Relaxed structures: Pm-3m Ca3BiN(100) on Pmc21 ScAlN2(010) [wurtzite (10-10)]

2 cells of Ca3BiN(100) on 3 of ScAlN2(010), with [001] along [001]; the film is strained by +2.2% and +1.2% in the plane and −0.6% along its normal. The learned potential PET-MAD placed the film on the substrate, for up to three pairs of terminations. DFT then relaxed up to 6 Å on each side of the interface, with the rest of the substrate held and the rest of the film rigid, and the same atoms of each slab alone.

The interface (24 Al, 10 Bi, 30 Ca, 58 N and 24 Sc atoms), relaxed in r2SCAN+rVV10:
146
Lattice="0 4.9339 0 -9.9652 0 0 0 0 61.44" pbc="T T F"
N -6.65 2.862 6.988
N -3.328 2.862 6.988
N -0.006 2.862 6.988
Sc -6.649 4.903 6.963
Sc -3.328 4.903 6.963
Sc -0.006 4.903 6.963
Al -8.311 2.433 7.825
Al -4.989 2.433 7.825
Al -1.668 2.433 7.825
N -8.311 0.511 7.969
N -4.989 0.511 7.969
N -1.667 0.511 7.969
N -8.31 2.97 9.639
N -4.988 2.97 9.639
N -1.666 2.97 9.639
Al -8.309 4.844 9.759
Al -4.988 4.844 9.759
Al -1.666 4.844 9.759
N -6.648 0.309 10.664
N -3.326 0.309 10.664
N -0.005 0.309 10.664
Sc -6.647 2.473 10.711
Sc -3.325 2.473 10.711
Sc -0.004 2.473 10.711
Sc -6.644 0.003 12.78
Sc -3.322 0.003 12.78
Sc 0 0.003 12.78
N -6.644 2.775 12.828
N -3.322 2.775 12.828
N 0 2.775 12.828
Al -8.304 2.375 13.755
Al -4.983 2.375 13.755
Al -1.661 2.375 13.755
N -8.304 0.497 13.874
N -4.983 0.497 13.874
N -1.661 0.497 13.874
N -8.304 2.964 15.527
N -4.983 2.964 15.527
N -1.661 2.964 15.527
Al -8.304 4.842 15.645
Al -4.983 4.842 15.645
Al -1.661 4.842 15.645
N -6.644 0.308 16.573
N -3.322 0.308 16.573
N 0 0.308 16.573
Sc -6.644 2.47 16.62
Sc -3.322 2.47 16.62
Sc 0 2.47 16.62
Sc -6.644 0.003 18.696
Sc -3.322 0.003 18.696
Sc 0 0.003 18.696
N -6.644 2.775 18.744
N -3.322 2.775 18.744
N 0 2.775 18.744
Al -8.304 2.375 19.671
Al -4.983 2.375 19.671
Al -1.661 2.375 19.671
N -8.304 0.497 19.79
N -4.983 0.497 19.79
N -1.661 0.497 19.79
N -8.304 2.964 21.442
N -4.983 2.964 21.442
N -1.661 2.964 21.442
Al -8.304 4.842 21.561
Al -4.983 4.842 21.561
Al -1.661 4.842 21.561
N -6.644 0.308 22.488
N -3.322 0.308 22.488
N 0 0.308 22.488
Sc -6.644 2.47 22.536
Sc -3.322 2.47 22.536
Sc 0 2.47 22.536
Sc -9.939 0.005 24.609
Sc -6.649 0.008 24.622
N -9.945 2.78 24.642
N -3.329 2.78 24.634
Sc -3.323 4.927 24.573
N -6.636 2.781 24.683
Al -1.657 2.37 25.526
N -1.667 0.495 25.635
Al -8.313 2.383 25.618
Al -4.957 2.377 25.604
N -8.294 0.5 25.737
N -4.965 0.496 25.677
N -1.659 2.961 27.263
N -4.937 2.946 27.413
N -8.318 2.977 27.409
Al -4.92 4.836 27.415
Al -1.657 4.852 27.397
Al -8.346 4.88 27.551
Sc -6.655 2.478 28.348
N -6.571 0.329 28.435
N -0.066 0.34 28.372
N -3.323 0.274 28.498
Sc -3.094 2.533 28.594
Sc -0.138 2.499 28.568
N -1.6 2.62 30.125
Ca -5.075 0.143 30.199
Ca -1.435 0.139 30.3
Ca -1.415 2.618 32.544
Bi -8.797 0.151 32.721
Ca -6.457 2.62 32.918
Bi -3.881 0.16 32.979
Ca -1.367 0.155 35.1
Ca -8.934 2.623 35.135
Ca -6.415 0.155 35.209
N -6.404 2.622 35.182
Ca -3.851 2.623 35.184
N -1.4 2.622 35.152
Bi -8.886 0.155 37.586
Bi -3.903 0.155 37.586
Ca -6.394 2.622 37.586
Ca -1.412 2.622 37.586
Ca -6.394 0.155 40.011
Ca -1.412 0.155 40.011
Ca -8.886 2.622 40.011
N -6.394 2.622 40.011
Ca -3.903 2.622 40.011
N -1.412 2.622 40.011
Bi -8.886 0.155 42.435
Bi -3.903 0.155 42.435
Ca -6.394 2.622 42.435
Ca -1.412 2.622 42.435
Ca -6.394 0.155 44.86
Ca -1.412 0.155 44.86
Ca -8.886 2.622 44.86
N -6.394 2.622 44.86
Ca -3.903 2.622 44.86
N -1.412 2.622 44.86
Bi -8.886 0.155 47.284
Bi -3.903 0.155 47.284
Ca -6.394 2.622 47.284
Ca -1.412 2.622 47.284
Ca -3.923 2.621 49.605
Ca -6.401 0.156 49.719
Ca -1.4 0.156 49.688
N -6.405 2.621 49.667
N -1.406 2.622 49.724
Ca -8.852 2.621 49.785
Bi -3.846 0.154 51.968
Ca -1.608 2.622 52.007
Ca -6.059 2.618 52.138
Bi -8.965 0.153 52.256
Ca -8.56 2.619 54.383
N -6.457 2.624 54.41
Ca -5.929 0.147 54.474

The strained slab of Pm-3m Ca3BiN(100) alone (10 Bi, 30 Ca and 10 N atoms), relaxed in r2SCAN+rVV10:
50
Lattice="0 4.9339 0 -9.9652 0 0 0 0 38.4" pbc="T T F"
Ca -0.968 0.163 7.161
N -1.488 2.631 7.227
Ca -3.593 2.63 7.304
Bi -3.973 0.164 9.388
Ca -1.056 2.631 9.496
Bi -8.807 0.165 9.648
Ca -6.572 2.632 9.63
Ca -3.85 2.632 11.841
Ca -6.374 0.165 11.948
Ca -1.39 0.165 11.908
N -6.373 2.632 11.912
N -1.4 2.631 11.942
Ca -8.885 2.632 12.022
Bi -8.87 0.165 14.351
Bi -3.887 0.165 14.351
Ca -6.378 2.632 14.351
Ca -1.396 2.632 14.351
Ca -6.378 0.165 16.775
Ca -1.396 0.165 16.775
Ca -8.87 2.632 16.775
N -6.378 2.632 16.775
Ca -3.887 2.632 16.775
N -1.396 2.632 16.775
Bi -8.87 0.165 19.2
Bi -3.887 0.165 19.2
Ca -6.378 2.632 19.2
Ca -1.396 2.632 19.2
Ca -6.378 0.165 21.624
Ca -1.396 0.165 21.624
Ca -8.87 2.632 21.624
N -6.378 2.632 21.624
Ca -3.887 2.632 21.624
N -1.396 2.632 21.624
Bi -8.87 0.165 24.049
Bi -3.887 0.165 24.049
Ca -6.378 2.632 24.049
Ca -1.396 2.632 24.049
N -6.389 2.631 26.432
Ca -3.907 2.631 26.37
Ca -6.385 0.166 26.483
Ca -1.384 0.166 26.453
Ca -8.836 2.631 26.55
N -1.39 2.632 26.489
Bi -3.83 0.164 28.733
Ca -1.592 2.632 28.771
Ca -6.043 2.628 28.902
Bi -8.949 0.163 29.02
Ca -8.544 2.629 31.148
Ca -5.913 0.157 31.239
N -6.441 2.634 31.175

The interface (24 Al, 10 Bi, 30 Ca, 58 N and 24 Sc atoms), relaxed in r2SCAN+rVV10:
146
Lattice="0 4.9339 0 -9.9652 0 0 0 0 61.44" pbc="T T F"
N -6.65 2.862 6.841
N -3.328 2.862 6.841
N -0.006 2.862 6.841
Sc -6.649 4.903 6.816
Sc -3.328 4.903 6.816
Sc -0.006 4.903 6.816
Al -8.311 2.433 7.678
Al -4.989 2.433 7.678
Al -1.668 2.433 7.678
N -8.311 0.511 7.823
N -4.989 0.511 7.823
N -1.667 0.511 7.823
N -8.31 2.97 9.493
N -4.988 2.97 9.493
N -1.666 2.97 9.493
Al -8.309 4.844 9.612
Al -4.988 4.844 9.612
Al -1.666 4.844 9.612
N -6.648 0.309 10.518
N -3.326 0.309 10.518
N -0.005 0.309 10.518
Sc -6.647 2.473 10.565
Sc -3.325 2.473 10.565
Sc -0.004 2.473 10.565
Sc -6.644 0.003 12.634
Sc -3.322 0.003 12.634
Sc 0 0.003 12.634
N -6.644 2.775 12.682
N -3.322 2.775 12.682
N 0 2.775 12.682
Al -8.304 2.375 13.609
Al -4.983 2.375 13.609
Al -1.661 2.375 13.609
N -8.304 0.497 13.728
N -4.983 0.497 13.728
N -1.661 0.497 13.728
N -8.304 2.964 15.38
N -4.983 2.964 15.38
N -1.661 2.964 15.38
Al -8.304 4.842 15.499
Al -4.983 4.842 15.499
Al -1.661 4.842 15.499
N -6.644 0.308 16.426
N -3.322 0.308 16.426
N 0 0.308 16.426
Sc -6.644 2.47 16.474
Sc -3.322 2.47 16.474
Sc 0 2.47 16.474
Sc -6.644 0.003 18.549
Sc -3.322 0.003 18.549
Sc 0 0.003 18.549
N -6.644 2.775 18.597
N -3.322 2.775 18.597
N 0 2.775 18.597
Al -8.304 2.375 19.525
Al -4.983 2.375 19.525
Al -1.661 2.375 19.525
N -8.304 0.497 19.643
N -4.983 0.497 19.643
N -1.661 0.497 19.643
N -8.304 2.964 21.296
N -4.983 2.964 21.296
N -1.661 2.964 21.296
Al -8.304 4.842 21.415
Al -4.983 4.842 21.415
Al -1.661 4.842 21.415
N -6.644 0.308 22.342
N -3.322 0.308 22.342
N 0 0.308 22.342
Sc -6.644 2.47 22.39
Sc -3.322 2.47 22.39
Sc 0 2.47 22.39
Sc -9.942 0.001 24.453
Sc -6.67 0.007 24.478
Sc -3.32 0.003 24.451
N -9.94 2.783 24.505
N -6.674 2.778 24.505
N -3.315 2.776 24.502
Al -5.007 2.37 25.381
Al -1.634 2.374 25.387
N -4.986 0.495 25.509
N -1.638 0.501 25.507
Al -8.304 2.376 25.476
N -8.328 0.497 25.598
N -5.028 2.974 27.139
N -1.601 2.966 27.171
N -8.309 2.967 27.287
Al -5.007 4.873 27.327
Al -1.637 4.867 27.279
Al -8.294 4.888 27.417
N -3.279 0.338 28.142
Sc -3.362 2.433 28.099
N -6.634 0.415 28.164
Sc -6.568 2.427 28.34
Sc -0.005 2.49 28.275
N -0.072 0.352 28.35
Ca -2.34 0.182 30.348
Bi -4.439 2.69 30.822
Ca -4.713 0.209 32.813
N -1.848 0.196 32.813
Ca -6.925 2.671 32.883
Ca -9.438 0.2 33.009
Ca -2.141 2.662 32.975
N -7.087 0.2 33.098
Ca -2.043 0.196 35.325
Bi -9.51 2.665 35.298
Ca -6.984 0.199 35.381
Bi -4.5 2.666 35.384
Ca -9.493 0.197 37.769
N -7.002 0.197 37.769
Ca -4.51 0.197 37.769
N -2.019 0.197 37.769
Ca -7.002 2.664 37.769
Ca -2.019 2.664 37.769
Ca -7.002 0.197 40.193
Ca -2.019 0.197 40.193
Bi -9.493 2.664 40.193
Bi -4.51 2.664 40.193
Ca -9.493 0.197 42.618
N -7.002 0.197 42.618
Ca -4.51 0.197 42.618
N -2.019 0.197 42.618
Ca -7.002 2.664 42.618
Ca -2.019 2.664 42.618
Ca -7.002 0.197 45.042
Ca -2.019 0.197 45.042
Bi -9.493 2.664 45.042
Bi -4.51 2.664 45.042
Ca -9.493 0.197 47.467
N -7.002 0.197 47.467
Ca -4.51 0.197 47.467
N -2.019 0.197 47.467
Ca -7.002 2.664 47.467
Ca -2.019 2.664 47.467
Bi -9.499 2.662 49.849
Ca -7.06 0.196 49.89
Ca -1.951 0.193 49.884
Bi -4.527 2.664 49.881
Ca -4.443 0.195 52.063
N -2.107 0.192 52.203
Ca -7.115 2.664 52.233
N -6.785 0.196 52.388
Ca -9.719 0.195 52.513
Ca -1.925 2.662 52.565
Ca -7.264 0.199 54.626
Bi -9.225 2.662 54.644

The strained slab of Pm-3m Ca3BiN(100) alone (10 Bi, 30 Ca and 10 N atoms), relaxed in r2SCAN+rVV10:
50
Lattice="0 4.9339 0 -9.9652 0 0 0 0 38.4" pbc="T T F"
Ca -2.361 0.195 7.158
Bi -4.301 2.661 7.172
Ca -4.753 0.194 9.298
Ca -6.891 2.662 9.326
N -1.82 0.195 9.399
N -7.084 0.194 9.644
Ca -2.149 2.662 9.584
Ca -9.429 0.195 9.733
Ca -6.935 0.195 11.949
Ca -2.082 0.195 11.934
Bi -9.508 2.662 11.915
Bi -4.509 2.662 11.953
Ca -9.5 0.196 14.352
N -7.008 0.196 14.352
Ca -4.517 0.196 14.352
N -2.026 0.196 14.352
Ca -7.008 2.662 14.352
Ca -2.026 2.662 14.352
Ca -7.008 0.196 16.776
Ca -2.026 0.196 16.776
Bi -9.5 2.662 16.776
Bi -4.517 2.662 16.776
Ca -9.5 0.196 19.201
N -7.008 0.196 19.201
Ca -4.517 0.196 19.201
N -2.026 0.196 19.201
Ca -7.008 2.662 19.201
Ca -2.026 2.662 19.201
Ca -7.008 0.196 21.625
Ca -2.026 0.196 21.625
Bi -9.5 2.662 21.625
Bi -4.517 2.662 21.625
Ca -9.5 0.196 24.05
N -7.008 0.196 24.05
Ca -4.517 0.196 24.05
N -2.026 0.196 24.05
Ca -7.008 2.662 24.05
Ca -2.026 2.662 24.05
Bi -9.506 2.66 26.432
Ca -7.067 0.194 26.473
Ca -1.958 0.191 26.467
Bi -4.534 2.662 26.464
Ca -4.449 0.193 28.646
N -2.114 0.191 28.787
Ca -7.122 2.662 28.816
N -6.792 0.194 28.971
Ca -9.726 0.193 29.096
Ca -1.932 2.66 29.148
Ca -7.271 0.197 31.209
Bi -9.232 2.66 31.227
